Relaxed surfaces of Li2Ni12Si7 (P-6)

Miller indices refer to the conventional cell with roughly a = 9.4 Å, c = 3.3 Å. A slab's termination, or an adsorbate's site, needn't be the most stable one. Unless it was free, the lattice is the bulk crystal's, which may come from another functional.

A (12-31) slab (10 Li, 60 Ni and 35 Si atoms), relaxed in r2SCAN with the first 33 atoms held:
105
Lattice="9.8272 0 0 -2.0439 11.2356 0 0 0 24.3962" pbc="T T F"
Si 0.454 4.854 10.405
Ni 1.5 6.87 10.391
Si 3.733 3.041 10.518
Ni 4.765 5.034 10.535
Si 7.614 11.1 10.625
Si 7.342 2.697 11.524
Si 7.783 7.44 11.639
Ni 3.658 6.921 11.749
Si 4.748 8.924 11.726
Si 1.432 10.698 11.669
Ni 0.123 8.694 11.805
Ni 7.045 5.052 11.862
Li 6.061 0.319 12.014
Ni -0.479 3.614 12.104
Ni -0.346 6.113 12.081
Ni 3.134 1.657 12.189
Ni 5.247 3.085 12.212
Ni 8.819 1.129 12.316
Ni -0.724 11.173 12.302
Li 2.296 4.434 12.388
Ni 6.929 9.682 12.375
Ni 2.648 9.087 12.637
Si 1.602 7.071 12.652
Si 4.881 5.258 12.765
Ni 5.913 7.251 12.782
Si 0.979 2.081 12.872
Si 8.49 4.914 13.771
Si 4.624 1.68 13.916
Si -0.896 9.657 13.886
Ni 4.806 9.138 13.996
Si 5.896 11.141 13.973
Ni 8.193 7.269 14.109
Ni 1.271 10.911 14.052
Si 2.928 9.512 7.051
Si 5.535 2.95 7.225
Si 2.47 4.461 7.326
Si 8.653 6.106 7.262
Ni 1.342 2.488 7.437
Li 1.56 7.129 7.423
Ni 4.765 0.525 7.541
Ni 7.155 1.548 7.586
Ni 7.388 4.174 7.577
Ni -1.227 8.274 7.748
Ni 4.855 10.359 7.687
Ni 6.583 6.661 7.775
Ni 4.371 7.895 7.755
Ni 0.867 9.82 7.777
Li 7.727 11.198 7.855
Si 9.038 2.623 7.981
Ni 4.627 5.139 7.958
Si 2.565 0.763 8.117
Ni 0.311 4.671 8.118
Si 6.4 8.824 8.242
Ni 3.63 2.774 8.283
Si 6.175 0.472 9.309
Si 6.648 5.241 9.429
Si 3.596 6.688 9.408
Si 0.219 8.445 9.424
Ni 2.499 4.689 9.561
Ni 5.889 2.818 9.67
Ni -1.081 6.431 9.67
Ni 8.189 1.381 9.84
Ni 8.368 3.851 9.842
Li 2.852 9.305 9.816
Ni -0.081 10.665 9.921
Ni 4.035 0.862 9.968
Ni 7.89 8.951 10.02
Ni 5.636 10.134 10.048
Li 1.13 2.207 10.074
Ni 5.753 7.471 10.126
Li 7.214 2.555 14.318
Ni 0.808 8.323 14.32
Ni 0.634 5.853 14.365
Ni 2.485 2.146 14.523
Ni 4.319 3.88 14.454
Ni 6.395 5.324 14.479
Ni 0.31 0.668 14.628
Ni 0.131 3.362 14.571
Li 3.458 6.672 14.589
Ni 5.867 0.054 14.847
Si 2.753 9.286 14.934
Si 6.022 7.495 15.027
Ni 7.05 9.497 15.001
Si 2.139 4.323 15.108
Si -0.142 7.233 16.128
Ni -0.395 9.674 16.138
Ni 4.506 1.91 16.18
Ni 8.036 0.134 16.267
Si 2.44 0.727 16.304
Si 5.729 3.977 16.291
Si 9.182 2.183 16.388
Li 8.321 4.823 16.511
Ni 7.531 7.63 16.646
Ni 1.906 8.094 16.608
Ni 2.06 10.538 16.633
Ni 1.523 2.824 16.694
Ni 1.364 5.629 16.719
Ni 5.406 6.171 16.682
Ni 3.567 4.371 16.797
Ni 7.027 2.324 16.923
Li 4.64 8.92 16.949
Si 5.949 0.421 17.092
Ni 0.503 0.499 17.242
Si 7.391 9.761 17.22
Si 3.302 6.512 17.362

A (10-10) slab (4 Li, 24 Ni and 14 Si atoms), relaxed in r2SCAN with the first 17 atoms held:
42
Lattice="3.3586 0 0 0 9.2355 0 0 0 29.0558" pbc="T T F"
Ni 0 1.99 11.462
Si 1.679 5.967 11.499
Ni 0 7.429 11.78
Ni 1.679 0.175 12.382
Si 1.679 2.478 12.869
Li 0 4.618 13.192
Ni 1.679 6.96 13.575
Si 0 8.483 13.821
Ni 0 1.477 14.028
Ni 1.679 3.115 15.028
Si 1.679 5.409 15.206
Ni 0 6.912 15.493
Li 1.679 0 15.858
Si 0 2.14 16.225
Ni 0 4.434 16.332
Ni 1.679 6.138 17.444
Si 0 7.847 17.528
Si 1.679 0.806 7.179
Ni 1.679 7.749 7.159
Ni 0 2.209 7.6
Li 1.679 4.642 7.898
Si 0 6.785 8.228
Ni 0 9.081 8.336
Ni 1.679 1.524 9.48
Si 0 3.251 9.527
Ni 1.679 7.593 9.818
Ni 0 5.469 10.041
Si 0 0.005 10.521
Ni 1.679 3.782 10.984
Ni 1.679 2.913 17.736
Ni 0 0.84 18.041
Si 0 4.632 18.52
Ni 1.679 8.405 18.975
Ni 0 6.632 19.445
Si 1.679 1.34 19.507
Ni 0 2.801 19.733
Ni 1.679 4.829 20.289
Si 1.679 7.135 20.902
Li 0 0.016 21.122
Ni 1.679 2.452 21.48
Si 0 3.873 21.777
Ni 0 6.072 21.873

A (20-21) slab (8 Li, 48 Ni and 28 Si atoms), relaxed in r2SCAN with the first 32 atoms held:
84
Lattice="9.2355 0 0 4.6177 10.4447 0 0 0 24.4969" pbc="T T F"
Si 2.14 3.487 10.276
Ni 12.333 8.268 10.646
Ni 6.941 0.397 10.678
Ni 6.893 2.946 10.73
Ni 2.628 5.644 10.657
Ni 6.313 8.036 10.841
Ni 6.424 5.401 10.862
Si 7.095 10.282 11.148
Ni 4.801 10.2 11.217
Ni 10.074 7.1 11.627
Ni 1.503 1.834 11.664
Si 8.445 1.697 11.779
Li 9.235 4.32 11.769
Si 7.886 6.696 11.967
Si 10.623 9.284 11.986
Li 4.618 1.198 12.198
Si 5.37 3.838 12.174
Ni 3.141 3.68 12.307
Ni 8.389 8.883 12.323
Ni 4.443 6.02 12.534
Si 4.618 8.522 12.627
Si 11.376 5.647 12.848
Ni 6.941 2.557 13.25
Ni 11.863 7.804 13.229
Ni 12.333 10.428 13.218
Ni 6.893 5.106 13.302
Ni 6.424 7.561 13.434
Ni 6.313 10.196 13.413
Si 2.478 1.997 13.72
Ni 9.419 1.915 13.789
Ni 10.739 3.994 14.236
Ni 10.074 9.26 14.199
Si 10.038 10.073 7.108
Ni 7.911 9.764 7.444
Ni 4.488 1.702 7.554
Si 4.59 4.194 7.565
Si 2.277 1.256 7.683
Ni 2.569 3.434 8.099
Ni 11.51 8.71 8.141
Ni 6.849 0.82 8.227
Ni 6.395 3.199 8.32
Ni 3.304 5.98 8.322
Ni 6.025 5.787 8.46
Si 6.925 7.986 8.47
Ni 4.702 7.995 8.597
Li 9.262 2.178 9.096
Ni 10.091 4.873 9.058
Si 13.066 9.977 9.132
Ni 6.108 10.083 9.078
Si 7.875 4.542 9.207
Si 10.633 7.042 9.306
Si 5.359 1.682 9.642
Ni 8.363 6.692 9.712
Li 9.204 9.39 9.688
Ni 3.13 1.502 9.786
Ni 4.433 3.875 10.019
Si 4.618 6.451 10.143
Li 9.299 6.544 14.286
Si 8.443 3.868 14.373
Si 6.018 0.987 14.535
Si 7.866 8.853 14.57
Li 4.55 3.418 14.719
Ni 3.796 0.58 14.839
Si 5.355 6.096 14.784
Ni 3.125 5.87 14.883
Ni 4.491 8.42 14.942
Si 9.252 0.339 15.413
Si 11.53 7.888 15.552
Ni 7.635 2.153 15.696
Ni 6.903 4.728 15.83
Ni 11.853 10.031 15.808
Ni 1.772 1.921 15.877
Ni 6.914 7.294 15.882
Ni 6.473 9.71 16.076
Ni 9.32 3.998 16.388
Si 2.359 4.171 16.386
Ni 10.581 6.157 16.561
Ni 5.467 0.961 16.678
Si 8.426 6.021 16.874
Li 9.237 8.656 16.887
Si 3.262 0.676 17.064
Si 6.066 3.05 17.052
Ni 3.866 2.791 17.203
Li 4.601 5.464 17.216

A (11-20) slab (6 Li, 36 Ni and 21 Si atoms), relaxed in r2SCAN with the first 26 atoms held:
63
Lattice="3.3586 0 0 0 15.9963 0 0 0 28.0968" pbc="T T F"
Ni 1.679 15.186 11.473
Li 1.679 2.666 11.648
Li 0 7.998 11.648
Si 0 13.33 11.648
Ni 0 11.138 11.831
Si 0 0.629 12.4
Ni 1.679 5.778 12.487
Si 0 4.336 13.036
Ni 1.679 9.835 13.151
Ni 1.679 12.553 13.343
Ni 0 14.585 13.454
Si 1.679 7.676 13.788
Ni 1.679 0.384 13.923
Ni 0 2.302 13.971
Si 0 11.031 14.125
Ni 0 6.269 14.276
Ni 1.679 4.253 14.745
Ni 0 8.834 14.788
Si 1.679 14.304 14.916
Ni 0 12.858 15.419
Si 1.679 2.015 15.475
Ni 1.679 7.188 16.091
Li 0 0 16.265
Si 0 5.332 16.265
Li 1.679 10.664 16.265
Ni 0 3.14 16.449
Li 1.679 10.607 7.297
Si 0 8.533 7.812
Ni 1.679 13.672 7.997
Si 0 12.33 8.459
Ni 1.679 1.854 8.699
Ni 0 6.536 8.869
Ni 1.679 4.463 9.026
Si 1.679 15.668 9.111
Si 0 3.075 9.319
Ni 1.679 8.359 9.303
Ni 0 10.262 9.356
Ni 0 14.287 9.681
Ni 0 0.824 10.173
Ni 1.679 12.258 10.247
Si 1.679 6.306 10.294
Ni 0 4.868 10.842
Si 1.679 10.011 10.85
Si 0 8.634 17.021
Ni 1.679 13.775 17.085
Si 0 12.327 17.641
Ni 1.679 1.858 17.763
Ni 1.679 4.547 17.933
Ni 0 6.61 18.045
Si 1.679 15.699 18.4
Ni 1.679 8.4 18.557
Ni 0 10.301 18.594
Si 0 3.01 18.775
Ni 0 14.277 18.795
Ni 0 0.8 19.322
Ni 1.679 12.241 19.344
Si 1.679 6.306 19.546
Ni 0 4.918 19.889
Si 1.679 10.019 20.148
Ni 1.679 14.793 20.502
Li 0 8.044 20.667
Si 0 13.355 20.861
Ni 0 11.154 21.003

A (10-11) slab (8 Li, 48 Ni and 28 Si atoms), relaxed in r2SCAN with the first 32 atoms held:
84
Lattice="9.2355 0 0 4.6177 8.6747 0 0 0 26.3295" pbc="T T F"
Ni 4.443 3.998 11.146
Ni 4.801 8.38 11.127
Si 7.095 8.479 11.086
Si 2.14 3.548 11.335
Ni 6.893 2.897 11.608
Si 10.623 7.278 11.59
Ni 8.389 6.794 11.793
Si 4.618 6.359 11.976
Si 8.445 1.393 12.24
Ni 1.503 1.558 12.171
Ni 11.863 5.495 12.339
Li 4.618 0.793 12.492
Ni 6.424 5.202 12.462
Li 9.235 3.901 13.008
Ni 12.333 8.005 13.106
Ni 6.313 7.726 13.223
Ni 3.141 3.13 13.332
Si 5.37 3.321 13.252
Ni 10.074 6.598 13.697
Ni 6.941 1.779 13.899
Si 7.886 6.112 13.901
Ni 9.419 1.006 14.224
Si 2.478 1.105 14.182
Ni 4.443 5.298 14.243
Si 11.376 4.849 14.432
Ni 6.893 4.198 14.705
Si 10.623 8.578 14.687
Ni 8.389 8.095 14.89
Si 4.618 7.66 15.072
Si 8.445 2.694 15.336
Ni 10.739 2.858 15.267
Ni 11.863 6.796 15.435
Si 5.483 0.981 7.195
Ni 6.248 5.162 7.406
Ni 3.415 0.473 7.583
Si 7.848 3.624 7.672
Ni 10.007 3.917 7.732
Si 6.919 7.211 7.862
Ni 4.693 7.089 8.023
Si 2.205 2.253 8.077
Ni 11.312 8.015 8.051
Ni 4.487 2.759 8.201
Si 10.7 5.937 8.435
Ni 6.999 1.755 8.56
Ni 8.398 5.611 8.677
Si 4.563 5.087 8.87
Si 8.483 0.138 9.082
Ni 1.508 0.271 9.08
Ni 2.628 4.154 9.25
Ni 6.414 3.922 9.449
Li 9.194 8.087 9.552
Li 9.3 2.602 9.897
Ni 12.344 6.69 10.027
Ni 6.3 6.427 10.143
Ni 3.124 1.809 10.217
Si 5.371 2 10.164
Ni 10.081 5.307 10.572
Ni 6.942 0.472 10.776
Si 7.906 4.837 10.78
Ni 6.439 6.511 15.54
Li 4.627 2.097 15.59
Li 9.268 5.204 16.118
Ni 7.694 0.65 16.169
Ni 1.674 0.347 16.304
Ni 3.142 4.43 16.426
Si 5.373 4.666 16.378
Ni 10.1 7.88 16.786
Ni 6.912 3.083 16.984
Si 7.909 7.405 17.024
Ni 4.454 6.694 17.195
Ni 9.449 2.285 17.27
Si 2.468 2.412 17.348
Si 11.483 6.129 17.655
Ni 3.801 0.752 17.805
Ni 6.972 5.478 17.756
Si 5.954 1.164 17.925
Si 9.249 0.226 18.131
Ni 10.61 4.202 18.195
Ni 11.881 8.109 18.433
Si 8.425 3.986 18.513
Ni 6.359 7.655 18.514
Li 4.606 3.433 18.572
Ni 7.809 1.831 18.92
Li 9.243 6.517 19.077

A (11-21) slab (8 Li, 48 Ni and 28 Si atoms), relaxed in r2SCAN with the first 32 atoms held:
84
Lattice="9.8272 0 0 -3.1918 9.2944 0 0 0 24.9332" pbc="T T F"
Ni 5.247 1.95 10.606
Ni -0.479 2.49 10.63
Ni 7.045 3.943 10.743
Si 0.979 0.816 11.005
Li 2.296 3.216 11.104
Ni 3.658 5.784 11.085
Si -2.044 6.314 11.104
Ni -0.346 4.92 11.212
Si 4.748 7.733 11.547
Ni 0.123 7.491 11.568
Si 4.881 3.925 11.669
Si 4.624 0.174 11.921
Si 1.602 5.711 11.997
Ni 5.913 5.854 12.167
Ni 6.929 8.311 12.36
Li 7.209 0.922 12.462
Ni 2.648 7.671 12.471
Ni 2.468 0.481 12.65
Si 8.49 3.347 12.562
Ni 0.14 1.634 12.952
Ni 4.282 2.178 12.956
Ni 6.395 3.557 13.323
Ni 0.669 4.097 13.347
Ni -1.634 5.551 13.459
Si 2.126 2.424 13.721
Li 3.444 4.824 13.82
Ni 4.806 7.392 13.801
Si -0.896 7.922 13.82
Ni 0.802 6.527 13.928
Si 9.088 0.047 14.263
Ni 1.271 9.099 14.284
Si 6.029 5.532 14.385
Si 6.231 0.226 7.234
Li 1.775 7.088 7.176
Ni 7.073 6.631 7.443
Ni -1.14 8.423 7.646
Ni 4.406 7.867 7.792
Ni 8.179 0.98 7.948
Ni 4.18 0.298 8.019
Ni 5.967 2.3 8.187
Si 6.475 8.605 8.151
Li 1.166 1.673 8.354
Si 6.677 4.694 8.375
Ni 8.323 3.284 8.516
Ni 2.511 4.127 8.622
Si 3.757 2.319 8.811
Si 3.623 6.076 8.768
Ni -1.127 5.85 9.028
Si 0.395 4.14 9.146
Si 0.245 7.806 9.215
Ni 4.807 4.244 9.447
Ni 5.78 6.703 9.658
Ni 1.496 6.048 9.771
Li 2.856 8.553 9.833
Si 7.357 1.734 9.869
Ni -1.916 8.177 9.921
Ni 8.821 0.021 10.207
Ni 3.125 0.579 10.23
Si 5.779 1.8 14.618
Si 2.755 7.313 14.737
Ni 7.049 7.461 14.87
Ni 1.442 0.624 15.063
Li 8.459 2.543 15.128
Ni 3.822 9.282 15.14
Ni 3.642 2.093 15.323
Si -0.167 5.019 15.379
Ni 1.288 3.272 15.653
Ni 5.385 3.814 15.709
Ni -0.421 7.334 16.015
Ni 7.504 5.201 16.059
Ni 1.882 5.726 16.058
Si 3.263 4.043 16.514
Ni 5.963 8.938 16.54
Li 4.631 6.447 16.565
Si 3.551 0.221 16.659
Ni 2.029 8.074 16.685
Ni 5.638 1.427 16.847
Si 0.448 1.628 17.083
Si -2.448 7.169 17.091
Si 6.939 3.379 17.244
Si 3.865 9.029 17.417
Ni 2.589 2.11 17.454
Ni 8.122 1.627 17.629
Ni -1.573 9.082 17.573

A (21-31) slab (10 Li, 60 Ni and 35 Si atoms), relaxed in r2SCAN with the first 40 atoms held:
105
Lattice="9.8272 0 0 2.0439 11.2356 0 0 0 25.0592" pbc="T T F"
Si 9.373 2.444 10.493
Li 11.297 8.548 10.474
Si 1.337 5.809 10.599
Ni 5.062 2.572 10.675
Ni 2.782 3.899 10.711
Si 3.192 1.427 10.849
Si 4.946 4.799 10.929
Ni 7.238 11.151 10.853
Ni 3.432 6.492 10.996
Ni 8.54 8.84 11.288
Ni 9.159 6.377 11.524
Ni 10.174 4.104 11.775
Ni 4.397 8.705 11.815
Si 2.907 10.432 11.861
Ni 1.025 1.576 12.106
Si 6.553 9.383 12.248
Si 6.227 1.493 12.334
Li 6.384 6.65 12.347
Ni 5.063 11.059 12.344
Ni 8.327 2.403 12.51
Ni 6.169 3.76 12.578
Si 8.226 4.661 12.74
Li 10.149 10.765 12.721
Si 10.016 8.026 12.845
Ni 3.914 4.789 12.922
Ni 1.634 6.116 12.958
Ni 4.046 2.132 13.1
Si 2.044 3.644 13.096
Si 3.798 7.016 13.176
Ni 2.284 8.709 13.242
Ni 7.392 11.056 13.535
Ni 8.011 8.594 13.771
Ni 9.026 6.321 14.022
Si 9.543 1.413 14.108
Ni 3.249 10.922 14.062
Ni 9.704 3.793 14.352
Si 3.361 0.364 14.495
Ni 1.871 2.04 14.59
Si 5.079 3.71 14.581
Li 5.236 8.867 14.594
Ni 1.9 1.644 7.187
Si 5.359 6.035 7.422
Ni 4.695 10.66 7.386
Ni 6.778 4.295 7.547
Si 8.853 4.913 7.786
Ni 7.461 6.693 7.846
Ni 5.311 8.292 7.795
Si 10.541 8.278 7.844
Li 8.674 2.14 7.879
Ni 2.831 9.065 7.963
Si 0.69 0.067 8.198
Li 2.614 6.235 8.219
Ni 10.523 10.429 8.191
Si 6.596 10.249 8.344
Ni 6.333 0.277 8.403
Si 2.624 3.358 8.382
Si 5.998 2.458 8.543
Ni 3.973 1.304 8.69
Ni 4.597 4.294 8.738
Ni 8.523 8.911 8.721
Ni 9.72 6.578 9.019
Ni 10.412 4.124 9.199
Ni 1.458 1.798 9.54
Ni 5.575 6.491 9.634
Si 4.037 8.207 9.611
Ni 4.217 10.562 9.92
Si 7.727 7.157 9.982
Li 7.473 4.364 10.127
Ni 6.24 8.858 10.095
Si 9.42 10.527 10.119
Ni 9.463 0.192 10.267
Ni 7.304 1.544 10.322
Ni 7.192 4.644 14.786
Ni 5.017 5.958 14.849
Li 7.005 1.815 14.919
Si 7.094 6.883 15.043
Ni 2.787 7.047 15.134
Si 8.821 10.231 15.103
Ni 10.307 8.363 15.154
Ni 2.894 4.387 15.31
Si 10.753 5.822 15.284
Ni 10.952 10.95 15.433
Si 2.635 9.266 15.453
Ni 4.134 2.048 15.837
Ni 6.8 10.808 16.082
Ni 9.874 1.94 16.326
Ni 7.807 8.567 16.336
Si 8.396 3.778 16.515
Ni 8.77 6.171 16.501
Si 2.168 2.693 16.765
Li 4.038 11.152 16.839
Ni 10.496 4.334 16.861
Si 3.887 6.084 16.897
Ni 5.941 6.974 16.921
Li 5.732 3.955 17.147
Ni 3.797 8.32 17.107
Si 5.67 1.217 17.261
Ni 1.558 6.653 17.283
Si 5.844 9.152 17.262
Ni 9.134 10.582 17.286
Ni 11.433 9.296 17.425
Ni 7.692 1.909 17.512
Si 9.598 8.071 17.528
Si 9.127 0.245 17.65
Ni 2.795 4.506 17.886
